Relaxed point defects in Ag2MgSnTe4 (I-42m)

Each is one defect in a periodic cell, named by the atoms that it adds and removes. Nearby atoms may have rearranged, and its site needn't be the most stable one. Unless it was free, the lattice is the bulk crystal's, which may come from another functional.

One Te vacancy (Ag12Mg6Sn6Te23, charge +2), relaxed in r2SCAN:
47
Lattice="3.2152 -9.6457 -6.5108 3.2152 9.6457 -6.5108 9.6457 -3.2152 6.5108" pbc="T T T"
Ag 6.357 -3.391 -9.786
Ag 9.961 -0.45 -9.199
Ag 6.056 3.527 -9.214
Te 4.669 -4.936 -8.186
Te 4.776 1.426 -8.179
Te 7.896 -1.741 -8.095
Sn 6.994 -5.802 -7.073
Mg 3.227 -3.125 -6.502
Mg 9.784 -3.106 -6.472
Sn 6.47 0.032 -6.46
Sn 6.426 6.457 -6.455
Mg 9.653 3.236 -6.425
Te 14.414 -4.938 -4.855
Te 4.842 4.797 -4.889
Te 8.165 -4.771 -4.81
Te 4.882 -1.595 -4.85
Te 11.317 -1.51 -4.784
Te 8.035 1.617 -4.803
Ag 3.174 0.001 -3.438
Ag 12.782 -3.318 -3.333
Ag 6.449 -3.232 -3.303
Ag 9.659 -6.499 -3.245
Ag 9.628 0.027 -3.199
Ag 6.414 3.22 -3.197
Te 11.213 -11.157 -1.687
Te 11.186 -4.832 -1.662
Te 1.717 -1.597 -1.695
Te 8.038 -1.645 -1.69
Te 4.715 1.572 -1.728
Te 11.255 1.676 -1.703
Te 8.068 4.834 -1.656
Te 8.074 -8.027 -1.575
Te 4.866 -4.742 -1.58
Mg 12.367 5.939 -0.491
Mg 6.44 -0.005 -0.053
Mg 12.884 0.002 -0.107
Sn 9.619 -3.213 -0.02
Sn 9.597 3.155 -0.026
Sn 9.695 -9.6 0.083
Te 11.256 -1.601 1.549
Te 4.762 -1.512 1.643
Te 8.004 1.59 1.622
Te 11.374 -8.051 1.675
Te 8.076 -4.768 1.708
Ag 9.608 -0.086 3.082
Ag 9.733 -6.412 3.22
Ag 6.393 -3.139 3.217

One Te vacancy (Ag12Mg6Sn6Te23, charge -2), loosely relaxed in r2SCAN:
47
Lattice="3.2152 -9.6457 -6.5108 3.2152 9.6457 -6.5108 9.6457 -3.2152 6.5108" pbc="T T T"
Ag 6.413 -3.367 -9.848
Ag 9.907 -0.266 -9.381
Ag 6.145 3.471 -9.3
Te 7.913 -1.637 -8.212
Te 4.758 1.46 -8.178
Te 4.911 -4.853 -8.067
Mg 9.706 -3.156 -6.595
Mg 3.28 -3.256 -6.494
Sn 6.436 -0.016 -6.466
Mg 9.639 3.203 -6.327
Sn 6.192 -6.685 -6.154
Te 8.121 -4.786 -5.077
Te 4.868 4.82 -4.957
Te 11.29 -1.537 -4.946
Te 14.294 -4.998 -4.823
Te 4.835 -1.591 -4.814
Te 8.005 1.554 -4.765
Ag 9.607 -6.353 -3.377
Ag 6.541 -3.28 -3.408
Ag 12.699 -3.26 -3.323
Ag 3.327 0.182 -3.266
Ag 9.703 -0.051 -3.212
Ag 6.419 3.295 -3.238
Te 7.82 -7.731 -1.767
Te 5.146 -5.043 -1.769
Te 8.027 -1.646 -1.66
Te 11.259 1.69 -1.695
Te 8.153 4.862 -1.733
Te 11.473 -11.183 -1.613
Te 11.216 -4.875 -1.613
Te 1.646 -1.351 -1.624
Te 4.823 1.753 -1.581
Mg 12.233 5.829 -0.469
Sn 9.633 -9.475 -0.17
Sn 3.323 -3.262 -0.223
Mg 6.334 -0.008 -0.058
Sn 9.65 -3.209 -0.015
Mg 12.873 0.016 -0.047
Sn 9.497 3.1 -0.021
Te 11.268 -1.589 1.587
Te 11.324 -8.025 1.722
Te 8.099 -4.775 1.703
Te 4.801 -1.595 1.664
Te 7.967 1.524 1.669
Ag 9.789 0.098 3.222
Ag 9.815 -6.313 3.32
Ag 6.575 -3.02 3.28

One Te vacancy (Ag12Mg6Sn6Te23, charge +1, atomic moments summing to 0.6 μB), relaxed in r2SCAN:
47
Lattice="3.2152 -9.6457 -6.5108 3.2152 9.6457 -6.5108 9.6457 -3.2152 6.5108" pbc="T T T"
Ag 6.296 -3.427 -9.751
Ag 9.975 -0.454 -9.18
Ag 6.05 3.544 -9.207
Te 4.77 1.441 -8.165
Te 4.67 -5.001 -8.111
Te 7.902 -1.736 -8.079
Sn 7.367 -5.479 -7.457
Mg 3.287 -3.168 -6.551
Mg 9.653 3.233 -6.45
Sn 6.41 6.454 -6.454
Mg 9.74 -3.143 -6.369
Sn 6.462 0.028 -6.446
Te 14.409 -4.941 -4.867
Te 4.874 -1.614 -4.863
Te 4.818 4.793 -4.891
Te 8.144 -4.799 -4.797
Te 11.33 -1.503 -4.765
Te 8.033 1.639 -4.812
Ag 3.202 0.006 -3.432
Ag 9.675 -6.484 -3.254
Ag 12.785 -3.333 -3.315
Ag 6.464 -3.226 -3.314
Ag 9.611 0.03 -3.203
Ag 6.358 3.176 -3.165
Te 11.197 -11.16 -1.697
Te 1.709 -1.602 -1.704
Te 8.032 -1.642 -1.672
Te 4.691 1.509 -1.668
Te 11.24 1.676 -1.688
Te 8.093 -8.025 -1.576
Te 11.201 -4.847 -1.631
Te 4.867 -4.725 -1.582
Te 8.038 4.839 -1.642
Mg 12.35 5.93 -0.516
Mg 6.406 0.012 -0.081
Mg 12.846 -0.018 -0.081
Sn 9.622 -3.214 -0.024
Sn 9.563 3.149 -0.016
Sn 9.705 -9.598 0.091
Te 11.234 -1.617 1.581
Te 4.753 -1.525 1.647
Te 7.984 1.565 1.614
Te 11.378 -8.036 1.672
Te 8.062 -4.774 1.697
Ag 9.622 -0.049 3.11
Ag 9.715 -6.42 3.219
Ag 6.379 -3.158 3.22

One Te vacancy (Ag12Mg6Sn6Te23, charge -1, atomic moments summing to 0.6 μB), loosely relaxed in r2SCAN:
47
Lattice="3.2152 -9.6457 -6.5108 3.2152 9.6457 -6.5108 9.6457 -3.2152 6.5108" pbc="T T T"
Ag 6.38 -3.315 -9.855
Ag 9.969 -0.313 -9.303
Ag 6.123 3.538 -9.262
Te 7.925 -1.651 -8.196
Te 4.78 1.474 -8.19
Te 4.918 -4.84 -8.085
Mg 9.624 -3.241 -6.551
Mg 3.292 -3.231 -6.536
Sn 6.455 0.003 -6.482
Mg 9.656 3.223 -6.485
Sn 6.136 -6.734 -6.197
Te 8.037 -4.865 -5.004
Te 14.356 -4.93 -4.904
Te 4.857 -1.582 -4.851
Te 11.211 -1.605 -4.881
Te 4.832 4.784 -4.892
Te 8.051 1.6 -4.848
Ag 9.643 -6.358 -3.366
Ag 6.537 -3.241 -3.395
Ag 12.748 -3.28 -3.327
Ag 3.373 0.172 -3.292
Ag 6.462 3.246 -3.251
Ag 9.659 -0.002 -3.22
Te 11.375 -11.131 -1.685
Te 8.063 -7.899 -1.661
Te 4.973 -4.773 -1.652
Te 8.045 -1.636 -1.662
Te 1.719 -1.457 -1.699
Te 11.257 1.681 -1.692
Te 8.123 4.854 -1.713
Te 11.226 -4.851 -1.621
Te 4.825 1.756 -1.598
Mg 12.251 5.836 -0.627
Mg 6.367 0.021 -0.094
Mg 12.858 -0.011 -0.054
Sn 9.657 -9.601 0.019
Sn 3.222 -3.207 -0.022
Sn 9.665 -3.192 -0.01
Sn 9.525 3.123 -0.024
Te 11.267 -1.595 1.626
Te 7.992 1.545 1.646
Te 11.339 -8.011 1.707
Te 8.08 -4.788 1.656
Te 4.817 -1.556 1.661
Ag 9.792 0.13 3.214
Ag 9.751 -6.336 3.284
Ag 6.538 -3.091 3.255

One Sn vacancy (Ag12Mg6Sn5Te24, charge -4), relaxed in r2SCAN:
47
Lattice="3.2152 -9.6457 -6.5108 3.2152 9.6457 -6.5108 9.6457 -3.2152 6.5108" pbc="T T T"
Mg 6.42 -0.007 -12.895
Ag 9.575 -0.144 -9.679
Ag 6.61 -3.144 -9.646
Ag 6.284 3.175 -9.648
Te 4.843 -4.822 -8.169
Te 7.907 -1.45 -7.985
Te 4.971 1.489 -7.977
Mg 9.547 -3.114 -6.677
Mg 3.322 3.126 -6.657
Sn 6.425 -6.444 -6.505
Sn 12.829 0.03 -6.473
Sn 6.438 6.391 -6.502
Mg 3.325 -3.093 -6.427
Mg 9.522 3.088 -6.385
Te 4.936 -1.49 -5.001
Te 7.884 1.445 -5.041
Te 8.037 -4.812 -4.88
Te 11.251 -1.634 -4.888
Te 4.819 4.819 -4.866
Te 4.839 -8.005 -4.764
Te 14.448 -4.836 -4.718
Ag 6.296 -3.169 -3.358
Ag 3.26 -0.142 -3.354
Ag 9.595 0.12 -3.418
Ag 6.535 3.124 -3.397
Ag 9.642 -6.412 -3.252
Ag 9.631 6.413 -3.256
Ag 12.866 3.188 -3.234
Ag 12.926 -3.024 -3.13
Te 8.079 -1.638 -1.757
Te 8.034 -8.051 -1.663
Te 11.25 -4.778 -1.655
Te 4.778 1.629 -1.738
Te 8.017 4.776 -1.651
Te 11.233 -11.255 -1.602
Te 4.828 -4.825 -1.635
Te 1.601 -1.605 -1.593
Te 11.213 1.594 -1.636
Mg 6.444 -0.003 -0.133
Sn 9.64 -3.187 -0.008
Sn 9.685 3.264 0.013
Te 11.288 -8.014 1.615
Te 8.046 -4.836 1.631
Te 4.836 -1.586 1.607
Te 8.037 1.607 1.605
Te 11.267 -1.612 1.652
Ag 9.648 -0.014 3.26

One Sn vacancy (Ag12Mg6Sn5Te24, charge -3, atomic moments summing to 0.6 μB), relaxed in r2SCAN:
47
Lattice="3.2152 -9.6457 -6.5108 3.2152 9.6457 -6.5108 9.6457 -3.2152 6.5108" pbc="T T T"
Mg 6.419 -0.006 -12.915
Ag 6.569 -3.159 -9.67
Ag 9.605 -0.101 -9.697
Ag 6.334 3.179 -9.677
Te 4.83 -4.823 -8.163
Te 7.925 -1.464 -8.047
Te 4.97 1.491 -8.028
Mg 9.539 -3.111 -6.605
Mg 3.324 3.104 -6.592
Sn 6.433 -6.439 -6.523
Sn 12.842 0.032 -6.474
Sn 6.438 6.409 -6.494
Mg 3.309 -3.102 -6.411
Mg 9.55 3.108 -6.382
Te 4.961 -1.457 -5.063
Te 7.885 1.443 -5.073
Te 8.008 -4.811 -4.862
Te 11.249 -1.6 -4.855
Te 4.852 -8.002 -4.795
Te 14.43 -4.851 -4.757
Te 4.851 4.813 -4.827
Ag 6.254 -3.146 -3.362
Ag 3.272 -0.173 -3.358
Ag 9.58 0.144 -3.397
Ag 6.558 3.107 -3.375
Ag 9.646 -6.405 -3.261
Ag 12.919 -3.056 -3.154
Ag 12.85 3.19 -3.229
Ag 9.633 6.415 -3.245
Te 8.062 -1.64 -1.758
Te 8.048 -8.044 -1.65
Te 11.247 -4.786 -1.653
Te 4.775 1.618 -1.743
Te 11.231 -11.248 -1.604
Te 4.821 -4.817 -1.618
Te 1.599 -1.616 -1.597
Te 11.23 1.579 -1.617
Te 8.007 4.792 -1.64
Mg 6.437 -0.004 -0.124
Sn 9.633 -3.189 -0.02
Sn 9.666 3.241 0.005
Te 11.278 -8.027 1.646
Te 8.052 -4.819 1.643
Te 4.839 -1.589 1.624
Te 8.033 1.602 1.612
Te 11.263 -1.639 1.662
Ag 9.652 -0.015 3.255

One interstitial Te atom (Ag12Mg6Sn6Te25, charge -2), loosely relaxed in r2SCAN:
49
Lattice="3.2152 -9.6457 -6.5108 3.2152 9.6457 -6.5108 9.6457 -3.2152 6.5108" pbc="T T T"
Te 7.399 1.059 -10.896
Ag 6.549 -2.818 -10.016
Ag 6.149 3.199 -9.598
Te 4.689 -4.466 -8.796
Te 8.178 -1.512 -8.193
Te 4.633 1.552 -7.987
Te 4.704 -6.491 -6.63
Mg 3.424 -3.484 -6.565
Mg 9.706 -3.223 -6.58
Sn 6.452 -0.03 -6.571
Sn 7.27 -7.349 -5.714
Te 14.576 -4.515 -5.182
Te 8.065 1.611 -4.974
Te 8.14 -4.689 -4.913
Te 4.83 -1.615 -4.943
Te 11.292 -1.573 -4.923
Te 4.832 4.97 -4.936
Ag 6.634 -9.526 -3.526
Ag 6.48 3.3 -3.464
Ag 6.383 -3.251 -3.365
Ag 12.893 -3.254 -3.359
Ag 3.213 0.09 -3.415
Ag 9.679 0.052 -3.321
Ag 9.721 -6.167 -3.194
Te 11.093 -11.052 -1.95
Te 4.946 1.597 -1.925
Te 4.736 -4.812 -1.785
Te 8.157 -1.73 -1.827
Te 1.602 -1.561 -1.849
Te 8.058 4.847 -1.784
Te 8.11 -7.96 -1.736
Te 11.206 1.667 -1.667
Te 11.466 -4.861 -1.573
Mg 6.492 -0.053 -0.384
Sn 3.171 -3.15 -0.16
Sn 9.629 -9.603 -0.065
Mg 6.405 -6.408 -0.147
Sn 9.736 -3.255 -0.119
Sn 9.639 3.341 -0.015
Mg 12.747 0.08 0.09
Te 7.722 1.8 1.34
Te 4.886 -1.622 1.41
Te 8.021 -4.784 1.501
Te 11.188 -8.033 1.642
Te 11.073 -1.553 1.663
Ag 9.367 0.289 2.893
Ag 6.388 -3.216 3.12
Ag 9.539 -6.398 3.16
Mg 9.78 -2.806 6.102

One interstitial Te atom (Ag12Mg6Sn6Te25, charge -1, atomic moments summing to 0.7 μB), loosely relaxed in r2SCAN:
49
Lattice="3.2152 -9.6457 -6.5108 3.2152 9.6457 -6.5108 9.6457 -3.2152 6.5108" pbc="T T T"
Ag 6.61 -2.792 -10.058
Ag 6.179 3.245 -9.626
Te 4.684 -4.373 -8.818
Te 8.205 -1.495 -8.211
Te 4.679 1.545 -8.052
Te 4.629 -6.374 -6.735
Mg 3.368 -3.392 -6.596
Mg 9.679 -3.25 -6.579
Sn 6.462 -0.032 -6.587
Sn 7.081 -7.262 -5.794
Te 14.503 -4.618 -5.19
Te 8.124 -4.76 -4.867
Te 4.864 -1.634 -4.946
Te 11.276 -1.587 -4.933
Te 8.02 1.612 -4.939
Te 4.839 4.933 -4.929
Te 4.252 -8.505 -4.436
Ag 6.674 -9.415 -3.572
Ag 12.898 -3.249 -3.386
Ag 3.231 0.031 -3.413
Ag 9.68 0.051 -3.353
Ag 6.427 3.264 -3.374
Ag 6.4 -3.254 -3.332
Ag 9.745 -6.231 -3.17
Te 11.117 -11.048 -1.941
Te 4.743 -4.8 -1.758
Te 8.171 -1.723 -1.824
Te 1.605 -1.578 -1.822
Te 4.93 1.522 -1.834
Te 8.05 4.854 -1.8
Te 8.09 -7.941 -1.71
Te 11.213 1.648 -1.69
Te 11.435 -4.806 -1.595
Mg 6.541 -0.093 -0.299
Sn 9.615 -9.616 -0.073
Mg 6.38 -6.396 -0.093
Sn 3.176 -3.151 -0.13
Sn 9.723 -3.24 -0.09
Sn 9.617 3.299 -0.088
Mg 12.776 0.057 0.051
Te 7.789 1.791 1.375
Te 8.033 -4.785 1.53
Te 4.883 -1.614 1.457
Te 11.182 -8.026 1.61
Te 11.131 -1.568 1.664
Ag 9.444 0.262 2.896
Ag 6.417 -3.206 3.133
Ag 9.564 -6.412 3.167
Mg 9.7 -2.91 6.142

One interstitial Ag atom (Ag13Mg6Sn6Te24, charge +1), relaxed in r2SCAN:
49
Lattice="3.2152 -9.6457 -6.5108 3.2152 9.6457 -6.5108 9.6457 -3.2152 6.5108" pbc="T T T"
Ag 9.612 -0.041 -9.795
Ag 6.417 -3.216 -9.738
Ag 6.482 3.197 -9.73
Te 4.814 -4.902 -8.24
Te 7.991 -1.579 -8.157
Te 4.858 1.601 -8.152
Sn 6.422 -6.423 -6.538
Mg 9.658 -3.146 -6.512
Sn 6.438 0.016 -6.482
Mg 3.283 3.222 -6.49
Mg 9.614 3.163 -6.497
Te 4.86 -8.015 -4.869
Te 8.061 -4.85 -4.911
Te 4.777 -1.576 -4.899
Te 14.503 -4.763 -4.814
Te 11.257 -1.535 -4.823
Te 8.068 1.532 -4.787
Te 4.851 4.868 -4.832
Ag 6.3 -3.331 -3.453
Ag 12.863 -3.161 -3.272
Ag 6.465 3.221 -3.314
Ag 9.521 -6.38 -3.128
Ag 3.297 -0.115 -3.062
Ag 9.66 -0.022 -3.038
Te 11.251 -11.179 -1.689
Te 11.278 -4.827 -1.703
Te 7.969 -1.784 -1.662
Te 4.831 1.669 -1.681
Te 8.025 4.863 -1.688
Te 8.004 -8.104 -1.647
Te 4.822 -4.802 -1.631
Te 1.56 -1.672 -1.63
Te 11.297 1.745 -1.611
Mg 12.887 -6.482 -0.059
Mg 12.863 -12.797 -0.024
Sn 9.652 -9.634 0.003
Sn 9.642 -3.362 -0.002
Sn 3.223 -3.206 0.007
Mg 6.379 -0.005 -0.034
Ag 9.636 -0.041 -0.011
Sn 9.655 3.398 0.01
Te 11.311 -8.096 1.635
Te 11.314 -1.759 1.646
Te 7.992 1.743 1.61
Te 7.995 -4.838 1.678
Te 4.819 -1.615 1.653
Ag 9.627 -0.016 3.042
Ag 9.737 -6.413 3.087
Ag 6.442 -3.173 3.28

One interstitial Sn atom (Ag12Mg6Sn7Te24, charge +1, atomic moments summing to 0.6 μB), relaxed in r2SCAN:
49
Lattice="3.2152 -9.6457 -6.5108 3.2152 9.6457 -6.5108 9.6457 -3.2152 6.5108" pbc="T T T"
Mg 6.464 -0.024 -12.957
Ag 6.484 -3.166 -9.584
Te 4.91 1.54 -8.257
Te 8.056 -1.53 -8.093
Te 4.836 -4.846 -8.006
Mg 3.306 3.095 -6.679
Sn 6.431 0.036 -6.478
Sn 12.856 0.021 -6.469
Mg 9.627 3.228 -6.495
Sn 6.516 -6.474 -6.426
Mg 9.589 -3.132 -6.411
Te 4.794 4.888 -4.957
Te 14.394 -4.858 -4.866
Te 4.839 -8.002 -4.821
Te 8.091 -4.881 -4.774
Te 4.863 -1.579 -4.823
Te 11.287 -1.569 -4.802
Te 8.012 1.634 -4.818
Ag 3.233 -6.366 -3.267
Ag 6.434 -3.255 -3.269
Ag 9.626 0.012 -3.251
Ag 6.345 3.24 -3.322
Ag 6.425 -9.612 -3.23
Ag 9.701 -6.492 -3.164
Ag 12.829 -3.242 -3.237
Ag 3.249 -0.03 -3.195
Ag 12.813 3.185 -3.2
Te 7.703 5.177 -1.916
Te 1.587 -1.609 -1.662
Te 8.047 -1.648 -1.677
Te 4.83 1.641 -1.662
Te 11.176 -11.332 -1.556
Te 8.041 -8.059 -1.609
Te 4.802 -4.784 -1.639
Te 11.223 -4.79 -1.613
Te 11.191 1.601 -1.604
Sn 9.311 3.469 -0.284
Sn 9.582 -3.232 0.01
Sn 3.256 -3.122 -0.027
Mg 6.474 0 -0.047
Mg 12.807 -6.358 0.085
Te 11.277 -1.678 1.637
Te 4.807 -1.493 1.618
Te 11.218 -8.025 1.69
Te 8.032 -4.822 1.692
Te 8.068 1.573 1.693
Sn 11.211 1.634 1.719
Ag 6.422 -3.134 3.14
Ag 9.656 -0.166 3.457

Te in place of one Ag atom (Ag11Mg6Sn6Te25, charge +3), loosely relaxed in r2SCAN:
48
Lattice="3.2152 -9.6457 -6.5108 3.2152 9.6457 -6.5108 9.6457 -3.2152 6.5108" pbc="T T T"
Ag 6.387 -3.268 -9.769
Te 6.391 3.181 -9.738
Ag 9.731 -0.118 -9.644
Te 4.8 -4.884 -8.178
Te 7.987 -1.644 -8.183
Te 4.689 1.481 -8.076
Sn 6.516 -6.34 -6.567
Mg 3.296 -3.154 -6.574
Sn 12.828 -0.081 -6.558
Mg 9.666 -3.209 -6.51
Mg 9.728 3.089 -6.474
Sn 6.55 -0.044 -6.444
Sn 6.315 6.495 -6.429
Te 5.036 -8.172 -4.921
Te 14.482 -4.86 -4.862
Te 4.857 -1.57 -4.866
Te 8.081 -4.846 -4.833
Te 11.235 -1.558 -4.831
Te 8.026 1.62 -4.811
Te 4.842 4.805 -4.815
Ag 12.81 -3.273 -3.376
Ag 9.716 -6.435 -3.277
Ag 6.461 -3.22 -3.345
Ag 3.262 0.017 -3.276
Ag 9.591 -0.02 -3.213
Ag 6.439 3.216 -3.201
Ag 12.722 3.341 -3.154
Ag 9.648 6.428 -3.235
Te 11.266 -11.23 -1.687
Te 8.117 -8.057 -1.687
Te 11.245 -4.791 -1.665
Te 8.004 -1.658 -1.664
Te 1.652 -1.595 -1.701
Te 4.804 1.624 -1.661
Te 11.158 1.645 -1.664
Te 8.044 4.83 -1.655
Te 4.902 -4.705 -1.568
Mg 12.807 6.375 -0.06
Sn 9.649 -3.198 -0.024
Mg 6.445 0.026 -0.01
Sn 9.606 3.247 0.01
Mg 12.737 0.131 0.059
Te 11.077 -7.879 1.629
Te 8.023 -4.779 1.61
Te 11.265 -1.66 1.645
Te 4.829 -1.64 1.637
Te 8.072 1.608 1.648
Ag 9.665 -0.034 3.187

Te in place of one Ag atom (Ag11Mg6Sn6Te25, charge +1), loosely relaxed in r2SCAN:
48
Lattice="3.2152 -9.6457 -6.5108 3.2152 9.6457 -6.5108 9.6457 -3.2152 6.5108" pbc="T T T"
Ag 6.415 -3.209 -9.744
Ag 9.538 -0.053 -9.644
Te 4.821 -4.923 -8.225
Te 7.983 -1.662 -8.057
Te 5.108 1.675 -8.082
Sn 6.514 -6.42 -6.601
Sn 12.697 -0.068 -6.602
Mg 9.666 -3.278 -6.471
Mg 3.262 3.085 -6.501
Mg 9.572 3.07 -6.451
Sn 6.385 -0.073 -6.395
Sn 6.304 6.422 -6.404
Te 4.895 -8.111 -4.989
Te 8.028 -4.892 -4.822
Te 14.417 -4.83 -4.788
Te 4.814 -1.743 -4.814
Te 11.317 -1.669 -4.814
Te 8.033 1.484 -4.761
Te 4.788 4.766 -4.781
Te 3.558 -5.773 -3.976
Ag 3.263 -0.052 -3.28
Ag 6.471 3.193 -3.253
Ag 9.575 6.435 -3.263
Ag 9.709 -6.427 -3.239
Ag 6.563 -3.181 -3.227
Ag 9.734 -0.06 -3.231
Ag 13.038 -3.043 -3.078
Ag 12.699 3.322 -3.1
Te 11.184 -11.223 -1.686
Te 7.986 -8.016 -1.725
Te 11.262 -4.707 -1.737
Te 4.848 1.574 -1.692
Te 1.621 -1.614 -1.641
Te 8.1 -1.601 -1.594
Te 11.257 1.56 -1.573
Te 8.072 4.763 -1.628
Te 4.91 -4.659 -1.482
Mg 12.918 -6.392 -0.154
Mg 12.709 6.348 -0.059
Sn 9.639 -3.26 0.016
Mg 6.413 -0.029 0.023
Sn 9.661 3.189 0.042
Te 10.908 -7.728 1.362
Te 7.958 -4.827 1.629
Te 11.247 -1.704 1.679
Te 4.709 -1.592 1.687
Te 8.044 1.592 1.663
Ag 9.627 -0.065 3.19

Te in place of one Ag atom (Ag11Mg6Sn6Te25, charge +2, atomic moments summing to 0.6 μB), loosely relaxed in r2SCAN:
48
Lattice="3.2152 -9.6457 -6.5108 3.2152 9.6457 -6.5108 9.6457 -3.2152 6.5108" pbc="T T T"
Ag 6.399 -3.196 -9.766
Ag 9.722 -0.042 -9.688
Te 6.764 2.885 -9.288
Te 4.806 -4.841 -8.223
Te 7.987 -1.569 -8.186
Te 4.649 1.479 -7.985
Sn 6.475 -6.362 -6.619
Mg 9.639 -3.177 -6.524
Sn 6.465 -0.089 -6.396
Mg 9.714 3.124 -6.393
Sn 6.292 6.577 -6.408
Te 5.008 -8.204 -5.075
Te 8.054 -4.859 -4.885
Te 14.483 -4.815 -4.897
Te 11.234 -1.526 -4.877
Te 4.801 -1.666 -4.838
Te 7.99 1.585 -4.796
Te 4.833 4.852 -4.809
Ag 12.816 -3.219 -3.406
Ag 9.705 -6.424 -3.297
Ag 6.458 -3.268 -3.331
Ag 3.237 -0.015 -3.275
Ag 12.841 3.155 -3.275
Ag 9.601 -0.028 -3.203
Ag 6.44 3.243 -3.223
Te 11.197 -11.179 -1.739
Te 8.062 -7.983 -1.684
Te 11.252 -4.767 -1.701
Te 8.004 -1.672 -1.662
Te 1.591 -1.628 -1.736
Te 4.804 1.625 -1.714
Te 11.163 1.66 -1.665
Te 8.033 4.857 -1.666
Te 4.929 -4.633 -1.407
Sn 9.611 -9.635 -0.06
Mg 12.848 -6.435 -0.069
Sn 9.654 -3.211 -0.026
Mg 6.428 0.031 -0.036
Sn 9.605 3.275 -0.008
Mg 12.721 0.16 0.09
Te 11.216 -8.046 1.616
Te 8.068 1.621 1.618
Te 8.106 -4.811 1.67
Te 11.254 -1.654 1.651
Te 4.847 -1.616 1.662
Ag 6.443 -3.243 3.239
Ag 9.662 -0.007 3.186
Mg 9.546 -3.217 6.363

Te in place of one Mg atom (Ag12Mg5Sn6Te25, charge +2), loosely relaxed in r2SCAN:
48
Lattice="3.2152 -9.6457 -6.5108 3.2152 9.6457 -6.5108 9.6457 -3.2152 6.5108" pbc="T T T"
Ag 6.459 -3.255 -9.694
Ag 9.63 -0.056 -9.699
Ag 6.423 3.234 -9.688
Te 4.786 -4.873 -8.186
Te 8.001 -1.605 -8.114
Te 4.841 1.594 -8.139
Sn 6.474 -6.385 -6.577
Mg 9.637 -3.234 -6.497
Sn 6.424 0.015 -6.473
Mg 9.636 3.197 -6.52
Sn 6.484 6.364 -6.464
Sn 12.773 0.061 -6.44
Te 4.846 -1.627 -4.858
Te 8.003 -4.853 -4.831
Te 11.247 -1.609 -4.834
Te 8.035 1.599 -4.841
Te 4.827 4.837 -4.844
Te 4.917 -7.954 -4.738
Te 14.372 -4.902 -4.694
Ag 9.632 -6.419 -3.257
Ag 6.466 -3.195 -3.256
Ag 3.28 0.047 -3.341
Ag 6.441 3.218 -3.264
Ag 12.815 -3.171 -3.172
Ag 9.648 0.013 -3.248
Te 11.074 -11.111 -1.784
Te 1.79 -1.721 -1.802
Te 8.044 -8.049 -1.688
Te 4.847 -4.792 -1.677
Te 11.215 -4.826 -1.656
Te 8.069 -1.616 -1.661
Te 4.82 1.625 -1.669
Te 11.258 1.643 -1.674
Te 8.052 4.82 -1.661
Sn 9.617 3.182 -0.062
Mg 12.85 -6.427 -0.008
Sn 9.648 -3.202 -0.009
Mg 6.451 -0.005 -0.021
Mg 12.858 0.01 -0.01
Te 12.832 6.406 -0.02
Te 8.055 -4.815 1.625
Te 4.794 -1.591 1.642
Te 11.248 -1.614 1.639
Te 11.261 -8.075 1.665
Te 8.04 1.652 1.652
Ag 9.645 -6.433 3.207
Ag 6.4 -3.24 3.177
Ag 9.627 -0.007 3.176

Te in place of one Mg atom (Ag12Mg5Sn6Te25, charge +1, atomic moments summing to 0.6 μB), loosely relaxed in r2SCAN:
48
Lattice="3.2152 -9.6457 -6.5108 3.2152 9.6457 -6.5108 9.6457 -3.2152 6.5108" pbc="T T T"
Ag 6.489 -3.253 -9.694
Te 4.831 -4.855 -8.159
Te 8.022 -1.545 -8.17
Te 4.874 1.626 -8.153
Mg 9.673 -3.168 -6.557
Sn 6.496 -6.365 -6.494
Mg 3.236 -3.201 -6.514
Sn 6.439 0.022 -6.486
Mg 9.657 3.207 -6.475
Sn 6.536 6.331 -6.473
Te 8.09 -4.761 -4.864
Te 4.861 -1.597 -4.852
Te 11.274 -1.569 -4.865
Te 4.833 4.832 -4.864
Te 4.906 -7.947 -4.85
Te 8.034 1.597 -4.828
Te 14.272 -4.992 -4.687
Ag 6.411 -9.596 -3.262
Ag 9.632 -6.385 -3.259
Ag 6.474 -3.203 -3.259
Ag 3.279 0.059 -3.302
Ag 6.421 3.219 -3.26
Ag 3.27 -6.426 -3.25
Ag 12.817 -3.124 -3.163
Ag 9.659 0.005 -3.24
Te 1.855 -1.793 -1.78
Te 11.049 -11.071 -1.738
Te 8.025 -7.993 -1.678
Te 4.893 -4.84 -1.674
Te 11.238 1.647 -1.651
Te 8.06 4.805 -1.669
Te 11.233 -4.805 -1.639
Te 8.07 -1.618 -1.646
Te 4.814 1.643 -1.639
Te 12.507 6.031 -0.238
Sn 9.65 -3.2 0.013
Mg 6.398 -0.04 -0.019
Mg 12.855 0 -0.012
Sn 9.524 3.11 -0.027
Sn 9.579 -9.514 0.056
Te 11.279 -8.037 1.678
Te 8.071 -4.8 1.671
Te 4.785 -1.614 1.672
Te 11.248 -1.606 1.661
Te 7.974 1.57 1.688
Ag 9.652 -6.439 3.235
Ag 6.411 -3.217 3.209
Ag 9.645 0.002 3.242
